Relaxed structures from a DFT study of an N dangling bond (backed by two Si and one Al) near the interface of Si3N4 on the polar faces of Al0.25Ga0.75N

They can include metastable forms and reference structures, such as a clean host or a free molecule. Learned potentials proposed many of the starting structures, and made any amorphous part.

A reaction's end (Al20Ga55H23N146Si50), relaxed in r2SCAN:
294
Lattice="11.4786 0 0 -0.4415 11.4701 0 -0.3003 -0.2072 23.7841" pbc="T T T"
H 7.262 10.319 0.017
N 10.194 1.201 0.471
N 0.037 6.633 0.541
N 9.171 4.408 0.68
N 6.987 1.98 0.772
N 3.83 2.716 0.837
N 0.746 3.522 0.84
N 6.086 5.026 0.767
N 2.122 8.898 0.832
N 10.559 9.681 0.813
N 4.3 11.082 0.775
N 1.632 0.417 0.933
N 3.098 5.805 0.934
N 8.3 7.37 0.914
N 5.239 8.042 0.903
N 7.463 10.423 1
Ga 8.736 2.498 1.244
Ga 10.136 7.859 1.329
Al 9.246 10.967 1.309
Ga 6.534 0.28 1.424
Ga 3.353 0.894 1.438
Al 0.402 1.678 1.354
Ga 5.687 3.187 1.4
Ga 10.948 4.873 1.401
Ga 7.832 5.573 1.445
Al 4.758 6.269 1.447
Ga 1.789 7.049 1.371
Al 0.836 10.189 1.406
Ga 2.576 4.099 1.457
Ga 6.983 8.632 1.537
Ga 3.897 9.33 1.49
N 8.786 2.512 3.248
N 9.224 10.936 3.224
N 0.355 1.752 3.266
N 10.961 4.843 3.309
N 10.1 7.841 3.285
N 0.858 10.075 3.315
N 6.523 0.205 3.366
N 3.486 0.952 3.379
N 5.659 3.317 3.353
N 2.573 4.054 3.4
N 7.822 5.544 3.364
N 4.82 6.326 3.365
N 1.733 7.11 3.364
N 6.944 8.612 3.443
N 3.893 9.318 3.412
Ga 1.681 0.443 3.921
Ga 10.095 1.239 3.939
Ga 6.994 2.01 3.934
Ga 9.199 4.283 3.95
Al 3.038 5.826 3.923
Ga 10.543 9.648 3.925
Ga 3.898 2.751 3.988
Ga 0.802 3.515 3.965
Al 6.084 5.054 3.97
Ga -0.036 6.607 3.988
Ga 8.329 7.341 3.971
Al 5.212 8.076 4.008
Al 2.133 8.854 3.991
Ga 7.452 10.433 3.965
Ga 4.34 11.141 4.031
N 2.994 5.838 5.842
N 1.692 0.457 5.889
N 10.095 1.223 5.889
N 6.984 1.951 5.901
N 3.891 2.744 5.928
N 0.773 3.54 5.916
N 9.25 4.294 5.896
N 6.104 5.037 5.851
N -0.034 6.554 5.935
N 8.334 7.356 5.903
N 5.188 8.126 5.883
N 2.16 8.847 5.889
N 10.531 9.648 5.873
N 7.419 10.454 5.914
N 4.366 11.125 5.978
Al 6.541 0.206 6.533
Ga 8.759 2.494 6.511
Ga 5.665 3.253 6.532
Ga 2.567 4.047 6.525
Al 10.98 4.798 6.52
Ga 7.871 5.554 6.49
Ga 4.77 6.315 6.509
Al 1.719 7.09 6.489
Ga 10.111 7.869 6.528
Ga 6.975 8.64 6.496
Al 3.889 9.361 6.519
Ga 0.827 10.141 6.545
Ga 9.207 10.911 6.541
Ga 3.452 0.956 6.567
Ga 0.383 1.734 6.557
N 6.528 0.205 8.437
N 10.99 4.784 8.414
N 7.827 5.548 8.421
N 1.725 7.086 8.373
N 6.948 8.622 8.434
N 3.918 9.321 8.402
N 3.422 0.989 8.529
N 0.416 1.697 8.525
N 8.755 2.495 8.451
N 5.628 3.274 8.487
N 2.611 4 8.484
N 4.825 6.307 8.459
N 10.105 7.904 8.466
N 0.84 10.188 8.509
N 9.207 10.909 8.492
Ga 9.197 4.307 9.025
Al 6.105 5.029 9.035
Ga -0.038 6.598 9.026
Ga 8.312 7.355 9.01
Al 5.223 8.083 9.015
Ga 10.087 1.23 9.106
Ga 6.978 1.987 9.087
Al 3.895 2.745 9.102
Ga 0.841 3.513 9.134
Ga 3.024 5.812 9.093
Ga 2.149 8.851 9.107
Ga 7.422 10.4 9.084
Ga 4.303 11.112 9.088
Al 1.713 0.445 9.165
Ga 10.558 9.685 9.184
N 9.192 4.304 10.946
N 6.131 4.993 10.918
N -0.019 6.636 10.945
N 8.342 7.374 10.916
N 5.227 8.069 10.88
N 3.901 2.75 11.005
N 2.97 5.835 11.039
N 7.424 10.408 11.049
N 4.255 11.013 11.032
N 1.677 0.447 11.084
N 10.069 1.29 11.052
N 7.036 1.968 11.061
N 0.82 3.492 11.136
N 2.155 8.799 11.05
N 10.553 9.747 11.202
Ga 10.964 4.866 11.52
Ga 6.448 0.152 11.591
Al 8.785 2.572 11.57
Ga 5.671 3.234 11.584
Ga 7.853 5.614 11.573
Ga 4.785 6.275 11.574
Ga 10.094 7.893 11.598
Ga 6.972 8.585 11.555
Ga 3.466 0.943 11.718
Al 0.354 1.702 11.651
Al 1.675 7.069 11.686
Al 3.912 9.19 11.657
Ga 9.131 11.014 11.735
Ga 2.612 4.058 11.779
Ga 0.947 10.105 11.856
H 0.226 1.517 13.233
H 3.634 1.117 13.288
N 8.944 2.939 13.379
N 10.774 5.201 13.446
N 5.171 6.002 13.437
N 6.941 8.285 13.443
N 3.948 8.361 13.363
N 6.129 0.104 13.451
N 8.075 5.761 13.488
N 1.336 7.135 13.545
N 9.954 7.826 13.493
N 5.617 3.159 13.742
N 2.975 4.297 13.659
N 9.029 0.005 13.813
N 1.59 9.818 13.802
H 6.581 3.487 13.903
H -0.02 4.551 13.859
Si 9.147 4.564 13.926
Si 8.355 7.412 13.991
Si 5.411 7.595 13.981
Si -0.252 6.849 14.108
Si 4.583 4.653 14.216
Si 2.429 8.292 14.235
H 0.458 2.67 14.287
Si 5.762 1.477 14.432
H 9.329 10.968 14.351
H 4.299 9.906 14.47
Si 6.978 11.199 14.509
Si 8.883 1.727 14.563
N 0.562 3.408 14.998
Si 2.169 3.951 15.107
Si 0.898 10.575 15.093
H 3.967 11.253 15.102
N 7.321 1.414 15.21
H 4.097 9.848 15.182
N 1.514 0.794 15.365
N 10.671 10.636 15.529
N 9.205 4.312 15.598
N 3.347 2.784 15.722
N 5.658 7.683 15.716
N 8.443 7.843 15.711
N 4.666 0.533 15.764
N 10.122 1.844 15.77
N 6.622 10.205 15.825
N -0.405 6.795 15.868
Si 10.63 3.47 16.024
N 4.714 4.848 15.96
N 2.81 8.05 15.997
Si -0.106 0.791 16.135
Si 2.924 1.267 16.175
H 9.036 5.107 16.2
N 1.947 5.281 16.25
Si 7.016 8.577 16.276
Si 9.786 7.582 16.744
Si 4.366 7.935 16.733
N 1.286 10.028 16.749
Si 4.523 3.371 16.857
Si 5.351 10.846 16.879
H 6.424 2.084 16.953
Si 0.491 5.772 17.002
Si 3.439 5.421 17.055
Si -0.366 10.187 17.148
Si 2.501 9.153 17.444
N 4.245 9.599 17.396
N 11.078 4.218 17.47
N 5.64 2.319 17.57
H 6.803 6.047 17.692
N 2.538 1.395 17.81
N 10.289 8.914 17.793
N -0.15 0.305 17.86
N 9.39 6.436 17.946
N 4.059 6.721 17.959
N 7.058 8.775 18.003
N 6.878 0.142 18.078
N 3.484 4.033 18.071
H 1.98 0.656 18.212
N 0.599 6.756 18.446
H 8.765 2.135 18.477
Si 7.921 5.991 18.648
Si 2.661 2.769 18.819
Si 7.39 10.352 18.757
Si 10.061 3.891 18.905
Si 5.897 1.288 19.04
N 9.649 2.207 18.976
N 8.349 4.426 19.194
Si 10.56 6.516 19.226
N 2.106 8.853 19.189
Si 10.365 0.685 19.28
N 8.986 10.669 19.373
Si 10.115 9.293 19.498
Si 6.493 8.124 19.574
Si 4.267 6.286 19.68
N 4.972 -0.062 19.814
N 1.296 3.042 19.846
Si 1.598 7.276 19.798
N 10.922 4.983 19.936
N 3.824 2.301 19.968
N 5.421 4.911 20.02
N 2.559 5.87 20.135
N 7.494 6.863 20.101
N 4.888 7.929 20.137
N 6.398 2.49 20.233
N 9.896 7.773 20.175
N 6.641 9.75 20.181
Si 7.11 4.056 20.301
N 2.135 0.327 20.365
Si 1.716 10.068 20.433
Si 1.115 4.668 20.482
N -0.026 9.89 20.452
Si 4.891 3.381 20.617
Si 3.767 0.744 20.656
Si 4.777 9.733 20.668
Si 1.121 1.6 20.92
N 10.984 0.938 21
H -0.39 10.7 20.97
Si 8.691 7.375 21.327
N 0.7 7.373 21.421
H 0.158 8.237 21.381
N 3.133 9.885 21.531
Si 7.259 10.094 21.781
N 8.363 0.285 22.015
N 7.344 4.328 22.038
N 0.768 4.835 22.192
N 9.542 6.032 22.218
N 8.203 8.746 22.181
N 4.069 0.949 22.331
N 4.5 3.653 22.269
N 5.526 10.152 22.264
H 7.562 0.825 22.366
Si 9.802 1.259 22.38
N 1.665 2.299 22.403
N 10.105 3.039 22.377
H 5.468 6.145 22.395
Si -0.168 6.248 22.51
Si 8.955 4.407 22.693
Si 5.76 4.755 22.802
Si 4.045 10.834 22.815
Si 3.418 2.417 22.904
Si 0.365 3.354 22.903
H 1.896 8.669 23.595
H 10.205 9.45 23.573
H 7.942 7.32 23.688
H 4.968 7.892 23.666

A reaction's end (Al20Ga55H23N146Si50), relaxed in r2SCAN:
294
Lattice="11.4786 0 0 -0.4415 11.4701 0 -0.3003 -0.2072 23.7841" pbc="T T T"
H 7.287 10.327 0.021
N 10.198 1.201 0.481
N 0.042 6.632 0.542
N 9.173 4.408 0.683
N 6.992 1.983 0.785
N 3.832 2.717 0.836
N 0.75 3.523 0.842
N 6.09 5.029 0.766
N 2.127 8.902 0.84
N 10.566 9.684 0.821
N 4.305 11.083 0.781
N 1.638 0.42 0.948
N 3.103 5.809 0.945
N 8.306 7.374 0.92
N 5.245 8.046 0.908
N 7.472 10.427 1.008
Ga 8.744 2.5 1.244
Ga 10.143 7.86 1.331
Al 9.254 10.971 1.316
Ga 6.538 0.281 1.423
Ga 3.361 0.897 1.44
Al 0.407 1.681 1.357
Ga 5.689 3.192 1.396
Ga 10.952 4.875 1.4
Ga 7.835 5.575 1.443
Al 4.765 6.273 1.446
Ga 1.792 7.053 1.372
Al 0.843 10.191 1.413
Ga 2.579 4.101 1.456
Ga 6.989 8.636 1.539
Ga 3.904 9.334 1.496
N 9.235 10.943 3.234
N 0.364 1.76 3.273
N 8.796 2.52 3.253
N 10.97 4.852 3.313
N 10.109 7.849 3.292
N 0.867 10.082 3.325
N 6.532 0.212 3.372
N 3.495 0.961 3.386
N 5.666 3.328 3.355
N 2.58 4.063 3.405
N 7.83 5.553 3.366
N 4.829 6.336 3.369
N 1.74 7.12 3.371
N 6.953 8.619 3.448
N 3.901 9.327 3.421
Ga 1.689 0.451 3.922
Ga 10.104 1.248 3.943
Ga 7.003 2.021 3.927
Al 3.047 5.837 3.923
Ga 10.554 9.655 3.932
Ga 3.908 2.761 3.987
Ga 0.81 3.524 3.967
Ga 9.207 4.293 3.95
Al 6.092 5.064 3.971
Ga -0.027 6.615 3.992
Ga 8.338 7.349 3.974
Al 5.222 8.085 4.012
Al 2.142 8.863 3.998
Ga 7.462 10.44 3.966
Ga 4.349 11.15 4.034
N 1.703 0.468 5.898
N 10.109 1.236 5.896
N 6.999 1.969 5.898
N 3.904 2.761 5.931
N 0.783 3.551 5.923
N 9.262 4.309 5.9
N 6.115 5.055 5.856
N 3.006 5.856 5.85
N -0.022 6.567 5.944
N 8.345 7.37 5.91
N 5.199 8.14 5.891
N 2.171 8.863 5.901
N 10.548 9.66 5.885
N 7.433 10.463 5.918
N 4.378 11.14 5.988
Al 6.561 0.224 6.525
Ga 8.773 2.509 6.512
Ga 5.681 3.27 6.528
Ga 2.577 4.063 6.521
Al 10.992 4.811 6.523
Ga 7.884 5.568 6.494
Ga 4.782 6.332 6.518
Al 1.729 7.107 6.496
Ga 10.122 7.882 6.533
Ga 6.985 8.652 6.503
Al 3.901 9.375 6.524
Ga 9.222 10.925 6.541
Ga 3.462 0.976 6.564
Ga 0.396 1.746 6.565
Ga 0.842 10.155 6.559
N 6.559 0.23 8.426
N 11.005 4.801 8.419
N 7.841 5.566 8.429
N 1.736 7.113 8.388
N 6.954 8.636 8.447
N 3.931 9.342 8.415
N 3.435 1.02 8.533
N 0.434 1.707 8.542
N 8.774 2.513 8.454
N 5.647 3.3 8.485
N 2.621 4.022 8.482
N 4.838 6.332 8.477
N 10.117 7.922 8.475
N 0.86 10.206 8.539
N 9.227 10.925 8.492
Ga 9.211 4.323 9.029
Al 6.121 5.05 9.046
Ga -0.029 6.614 9.03
Ga 8.324 7.371 9.017
Al 5.231 8.106 9.037
Ga 4.334 11.148 9.045
Ga 10.1 1.244 9.115
Ga 6.995 2.013 9.088
Al 3.917 2.782 9.092
Ga 0.854 3.529 9.136
Ga 3.032 5.829 9.09
Ga 2.168 8.871 9.129
Ga 7.444 10.416 9.079
Al 1.736 0.465 9.186
Ga 10.567 9.703 9.193
N 6.144 5.027 10.933
N 8.35 7.394 10.925
N 5.212 8.111 10.925
N 3.93 2.807 10.995
N 9.206 4.323 10.951
N 2.977 5.855 11.035
N -0.009 6.652 10.953
N 7.453 10.414 11.037
N 4.296 11.075 10.977
N 1.729 0.467 11.143
N 10.087 1.302 11.059
N 7.055 1.999 11.056
N 0.831 3.506 11.136
N 2.19 8.821 11.105
N 10.561 9.764 11.213
Ga 10.975 4.876 11.53
Ga 6.501 0.179 11.571
Ga 3.541 1.014 11.642
Al 8.802 2.588 11.58
Ga 5.705 3.267 11.646
Ga 7.873 5.633 11.583
Ga 4.795 6.289 11.557
Ga 10.102 7.906 11.609
Ga 6.988 8.607 11.574
Al 3.938 9.296 11.636
Al 0.365 1.722 11.67
Al 1.679 7.071 11.684
Ga 2.611 4.08 11.788
Ga 9.136 11.037 11.774
Ga 0.923 10.102 11.884
H 0.226 1.519 13.242
H 3.581 11.03 13.244
H 4.088 1.421 13.305
N 6.105 -0.021 13.387
N 8.944 2.945 13.385
N 5.007 6.104 13.45
H 2.877 10.811 13.382
N 10.785 5.191 13.456
N 8.073 5.769 13.499
N 9.99 7.811 13.499
N 6.97 8.272 13.456
N 1.398 7.08 13.554
N 4.034 8.651 13.587
N 5.625 3.213 13.71
N 2.959 4.26 13.659
N 9.009 -0.001 13.807
H -0.024 4.524 13.874
Si 9.142 4.562 13.936
N 1.427 9.707 13.864
H 6.583 3.472 13.967
Si 8.39 7.413 14.012
H 4.248 9.557 14.027
Si -0.222 6.824 14.12
Si 5.481 7.603 14.053
Si 4.565 4.653 14.207
Si 5.512 1.351 14.342
H 0.433 2.639 14.3
Si 2.349 8.28 14.343
H 9.298 10.974 14.368
Si 6.932 11.199 14.487
Si 8.805 1.726 14.568
N 0.545 3.375 15.011
N 7.212 1.393 15.109
Si 2.168 3.889 15.12
Si 0.834 10.554 15.148
N 1.507 0.763 15.37
N 9.194 4.32 15.605
N 10.621 10.64 15.573
N 4.628 0.434 15.741
N 3.355 2.717 15.701
N 8.455 7.856 15.719
N 10.072 1.833 15.774
N 5.676 7.646 15.765
N 6.568 10.174 15.782
N 4.697 4.821 15.943
N -0.391 6.788 15.875
Si 10.604 3.451 16.031
N 2.784 8.025 16.03
Si -0.126 0.803 16.146
Si 3.007 1.152 16.136
H 9.032 5.112 16.212
N 1.942 5.242 16.25
Si 7.022 8.589 16.296
Si 4.525 3.325 16.83
Si 9.794 7.581 16.757
Si 4.357 7.92 16.76
N 1.247 10 16.783
Si 5.243 10.86 16.762
H 6.389 2.028 16.897
Si 0.492 5.743 17.01
Si 3.438 5.38 17.056
Si -0.4 10.201 17.191
N 4.224 9.568 17.387
N 11.062 4.201 17.473
Si 2.488 9.152 17.467
N 5.679 2.34 17.569
H 6.801 6.042 17.696
N 2.578 1.338 17.787
N 10.274 8.908 17.817
N -0.161 0.324 17.881
N 9.389 6.427 17.948
N 6.839 0.11 18.027
N 4.049 6.687 17.959
N 7.071 8.762 18.011
N 3.485 3.987 18.051
H 2.023 0.602 18.196
N 0.598 6.739 18.448
H 8.728 2.136 18.519
Si 7.917 5.987 18.653
Si 7.357 10.354 18.737
Si 2.657 2.719 18.791
Si 10.05 3.88 18.913
Si 5.907 1.267 19.003
N 9.624 2.203 18.997
N 8.344 4.424 19.199
Si 10.558 6.505 19.231
N 2.099 8.838 19.206
Si 10.344 0.683 19.294
N 8.963 10.667 19.376
Si 10.093 9.288 19.518
Si 6.49 8.12 19.575
Si 4.265 6.27 19.68
N 4.968 -0.069 19.815
N 1.282 3.017 19.823
Si 1.597 7.258 19.803
N 10.919 4.971 19.939
N 3.792 2.298 19.987
N 5.416 4.898 20.021
N 2.555 5.848 20.134
N 7.489 6.858 20.107
N 4.883 7.918 20.131
N 6.386 2.471 20.224
N 9.894 7.759 20.186
N 6.628 9.749 20.178
Si 7.1 4.037 20.295
N 2.131 0.31 20.372
Si 1.707 10.055 20.448
Si 1.115 4.644 20.471
N -0.041 9.882 20.468
Si 4.882 3.365 20.609
Si 3.764 0.737 20.655
Si 4.772 9.732 20.663
Si 1.118 1.59 20.913
N 10.978 0.93 21.009
H -0.397 10.701 20.977
Si 8.684 7.365 21.331
N 0.701 7.363 21.424
H 0.16 8.228 21.383
N 3.13 9.872 21.542
Si 7.252 10.089 21.775
N 8.36 0.278 22.025
N 7.342 4.313 22.036
N 0.767 4.824 22.187
N 9.54 6.024 22.225
N 8.198 8.741 22.182
N 4.065 0.939 22.335
N 4.503 3.644 22.269
N 5.524 10.144 22.268
H 7.557 0.822 22.362
Si 9.8 1.253 22.381
N 1.661 2.292 22.399
N 10.102 3.032 22.385
H 5.469 6.139 22.393
Si -0.168 6.238 22.505
Si 8.952 4.4 22.691
Si 5.76 4.748 22.794
Si 4.045 10.826 22.815
Si 3.417 2.411 22.898
Si 0.365 3.346 22.901
H 1.904 8.676 23.602
H 10.215 9.455 23.58
H 7.95 7.329 23.693
H 4.974 7.901 23.671

A reaction's end (Al20Ga55H23N146Si50), relaxed in r2SCAN:
294
Lattice="11.4786 0 0 -0.4415 11.4701 0 -0.3003 -0.2072 23.7841" pbc="T T T"
H 7.287 10.327 0.019
N 10.197 1.201 0.479
N 0.041 6.632 0.54
N 9.173 4.408 0.682
N 6.991 1.983 0.784
N 3.831 2.717 0.834
N 0.749 3.523 0.84
N 6.089 5.029 0.764
N 2.126 8.901 0.838
N 10.565 9.684 0.819
N 4.304 11.082 0.779
N 1.637 0.42 0.946
N 3.102 5.809 0.943
N 8.305 7.374 0.918
N 5.244 8.046 0.906
N 7.471 10.427 1.007
Ga 8.743 2.5 1.242
Ga 10.142 7.86 1.329
Al 9.253 10.971 1.314
Ga 6.537 0.28 1.421
Ga 3.361 0.897 1.438
Al 0.406 1.681 1.355
Ga 5.688 3.192 1.394
Ga 10.951 4.875 1.398
Ga 7.835 5.575 1.441
Al 4.764 6.273 1.444
Ga 1.791 7.052 1.371
Al 0.842 10.191 1.411
Ga 2.579 4.101 1.454
Ga 6.988 8.636 1.538
Ga 3.903 9.333 1.494
N 9.234 10.943 3.232
N 0.363 1.76 3.272
N 8.796 2.52 3.251
N 10.969 4.851 3.311
N 10.108 7.848 3.29
N 0.866 10.082 3.323
N 6.532 0.212 3.37
N 3.495 0.961 3.384
N 5.666 3.328 3.354
N 2.579 4.063 3.403
N 7.829 5.553 3.365
N 4.828 6.336 3.367
N 1.74 7.119 3.369
N 6.952 8.619 3.446
N 3.901 9.327 3.42
Ga 1.689 0.451 3.92
Ga 10.103 1.248 3.941
Ga 7.003 2.02 3.925
Ga 9.206 4.293 3.948
Al 3.046 5.837 3.921
Ga 10.554 9.655 3.93
Ga 3.907 2.761 3.985
Ga 0.809 3.523 3.965
Al 6.091 5.064 3.969
Ga -0.028 6.615 3.99
Ga 8.337 7.349 3.972
Al 5.221 8.085 4.01
Al 2.141 8.863 3.996
Ga 7.461 10.439 3.964
Ga 4.348 11.15 4.033
N 3.005 5.855 5.849
N 1.702 0.468 5.896
N 10.108 1.236 5.895
N 6.998 1.968 5.896
N 3.903 2.761 5.929
N 0.782 3.551 5.921
N 9.261 4.309 5.898
N 6.114 5.055 5.855
N -0.022 6.567 5.942
N 8.344 7.37 5.908
N 5.198 8.14 5.889
N 2.17 8.863 5.899
N 10.547 9.66 5.883
N 7.432 10.463 5.916
N 4.377 11.139 5.986
Al 6.561 0.224 6.523
Ga 8.772 2.508 6.51
Ga 5.68 3.27 6.526
Ga 2.576 4.063 6.519
Al 10.991 4.811 6.522
Ga 7.883 5.567 6.493
Ga 4.782 6.331 6.516
Al 1.729 7.107 6.494
Ga 10.121 7.882 6.531
Ga 6.984 8.651 6.501
Al 3.9 9.374 6.522
Ga 9.221 10.924 6.539
Ga 3.461 0.976 6.562
Ga 0.395 1.745 6.563
Ga 0.841 10.155 6.557
N 6.558 0.229 8.424
N 11.004 4.801 8.418
N 7.84 5.566 8.427
N 1.736 7.112 8.386
N 6.953 8.635 8.445
N 3.93 9.341 8.412
N 3.434 1.019 8.531
N 0.434 1.707 8.54
N 8.773 2.512 8.452
N 5.647 3.3 8.483
N 2.621 4.022 8.48
N 4.837 6.331 8.475
N 10.116 7.921 8.473
N 0.859 10.206 8.537
N 9.226 10.925 8.49
Ga 9.211 4.322 9.027
Al 6.12 5.049 9.044
Ga -0.03 6.613 9.028
Ga 8.323 7.371 9.015
Al 5.23 8.106 9.035
Ga 4.333 11.148 9.042
Ga 10.099 1.244 9.113
Ga 6.995 2.013 9.086
Al 3.916 2.781 9.09
Ga 0.853 3.529 9.135
Ga 3.032 5.829 9.088
Ga 2.167 8.87 9.127
Ga 7.444 10.416 9.078
Al 1.735 0.465 9.184
Ga 10.567 9.702 9.191
N 9.205 4.322 10.949
N 6.143 5.027 10.932
N 8.349 7.394 10.923
N 5.211 8.111 10.923
N 3.929 2.807 10.994
N 2.976 5.855 11.033
N -0.009 6.652 10.951
N 7.452 10.414 11.035
N 4.295 11.075 10.974
N 1.728 0.466 11.142
N 10.086 1.302 11.057
N 7.055 1.999 11.055
N 0.831 3.505 11.134
N 2.189 8.821 11.103
N 10.56 9.764 11.211
Ga 10.974 4.875 11.529
Ga 6.501 0.178 11.569
Ga 3.54 1.013 11.64
Al 8.801 2.588 11.578
Ga 5.704 3.266 11.644
Ga 7.872 5.633 11.582
Ga 4.794 6.288 11.555
Ga 10.101 7.906 11.607
Ga 6.987 8.607 11.572
Al 3.937 9.295 11.634
Al 0.364 1.721 11.668
Al 1.678 7.07 11.682
Ga 2.61 4.079 11.786
Ga 9.135 11.037 11.772
Ga 0.922 10.102 11.883
H 0.226 1.518 13.24
H 3.581 11.03 13.238
H 4.088 1.421 13.305
N 6.104 -0.021 13.385
N 8.944 2.945 13.383
N 5.006 6.104 13.448
H 2.88 10.807 13.381
N 10.785 5.19 13.454
N 8.072 5.769 13.497
N 9.989 7.81 13.498
N 6.969 8.272 13.454
N 1.397 7.079 13.552
N 4.033 8.651 13.585
N 5.624 3.213 13.709
N 2.958 4.259 13.657
N 9.008 -0.002 13.806
H -0.024 4.523 13.872
Si 9.141 4.561 13.934
N 1.426 9.707 13.863
H 6.582 3.472 13.964
Si 8.389 7.413 14.01
H 4.245 9.557 14.025
Si -0.222 6.824 14.119
Si 5.48 7.603 14.051
Si 4.564 4.653 14.205
Si 5.511 1.351 14.34
H 0.432 2.639 14.298
Si 2.349 8.28 14.341
H 9.297 10.974 14.367
Si 6.931 11.198 14.485
Si 8.805 1.726 14.566
N 0.544 3.375 15.009
N 7.211 1.393 15.107
Si 2.168 3.889 15.118
Si 0.834 10.554 15.146
N 1.506 0.763 15.368
N 9.193 4.319 15.603
N 10.62 10.639 15.571
N 4.627 0.434 15.739
N 3.355 2.717 15.699
N 8.455 7.855 15.717
N 10.071 1.833 15.772
N 5.675 7.646 15.763
N 6.567 10.173 15.78
N 4.697 4.821 15.941
N -0.392 6.787 15.873
Si 10.604 3.451 16.029
N 2.783 8.025 16.028
Si -0.127 0.802 16.144
Si 3.006 1.152 16.134
H 9.031 5.111 16.21
N 1.941 5.242 16.248
Si 7.022 8.589 16.294
Si 4.524 3.325 16.828
Si 9.794 7.581 16.755
Si 4.356 7.919 16.758
N 1.246 10 16.781
Si 5.243 10.86 16.76
H 6.389 2.028 16.895
Si 0.491 5.743 17.008
Si 3.437 5.38 17.055
Si -0.401 10.201 17.188
N 4.223 9.568 17.385
N 11.062 4.201 17.471
Si 2.487 9.152 17.465
N 5.678 2.34 17.567
H 6.8 6.041 17.694
N 2.578 1.338 17.785
N 10.273 8.908 17.814
N -0.162 0.324 17.879
N 9.388 6.427 17.945
N 6.838 0.11 18.025
N 3.484 3.987 18.049
N 4.048 6.686 17.957
N 7.07 8.762 18.009
H 2.022 0.602 18.194
N 0.597 6.739 18.446
H 8.727 2.136 18.516
Si 7.916 5.987 18.651
Si 7.357 10.354 18.735
Si 2.656 2.719 18.788
Si 10.049 3.88 18.91
Si 5.906 1.266 19.001
N 9.623 2.202 18.995
N 8.343 4.423 19.197
Si 10.557 6.505 19.229
N 2.098 8.838 19.204
Si 10.343 0.683 19.292
N 8.962 10.667 19.373
Si 10.092 9.287 19.516
Si 6.49 8.12 19.573
Si 4.264 6.27 19.678
N 4.967 -0.07 19.812
N 1.282 3.017 19.821
Si 1.596 7.257 19.802
N 10.918 4.97 19.936
N 3.791 2.297 19.985
N 5.415 4.897 20.019
N 2.555 5.848 20.132
N 7.488 6.858 20.105
N 4.882 7.917 20.128
N 6.385 2.471 20.222
N 9.893 7.758 20.184
N 6.628 9.748 20.176
Si 7.1 4.036 20.293
N 2.13 0.31 20.37
Si 1.706 10.054 20.446
Si 1.114 4.644 20.469
N -0.041 9.882 20.465
Si 4.881 3.364 20.607
Si 3.763 0.736 20.653
Si 4.771 9.732 20.661
Si 1.117 1.59 20.911
N 10.977 0.93 21.007
H -0.397 10.701 20.975
Si 8.683 7.365 21.328
N 0.7 7.363 21.422
H 0.16 8.227 21.381
N 3.129 9.872 21.54
Si 7.252 10.089 21.773
N 8.36 0.278 22.023
N 7.342 4.312 22.034
N 0.767 4.824 22.185
N 9.539 6.024 22.223
N 8.198 8.742 22.179
N 4.064 0.939 22.333
N 4.502 3.644 22.267
N 5.523 10.143 22.265
H 7.556 0.822 22.36
Si 9.8 1.253 22.379
N 1.66 2.292 22.397
N 10.101 3.032 22.383
H 5.468 6.138 22.39
Si -0.169 6.237 22.503
Si 8.951 4.4 22.689
Si 5.759 4.748 22.792
Si 4.044 10.825 22.813
Si 3.417 2.411 22.896
Si 0.364 3.346 22.899
H 1.903 8.676 23.6
H 10.214 9.455 23.578
H 7.949 7.328 23.691
H 4.973 7.901 23.669
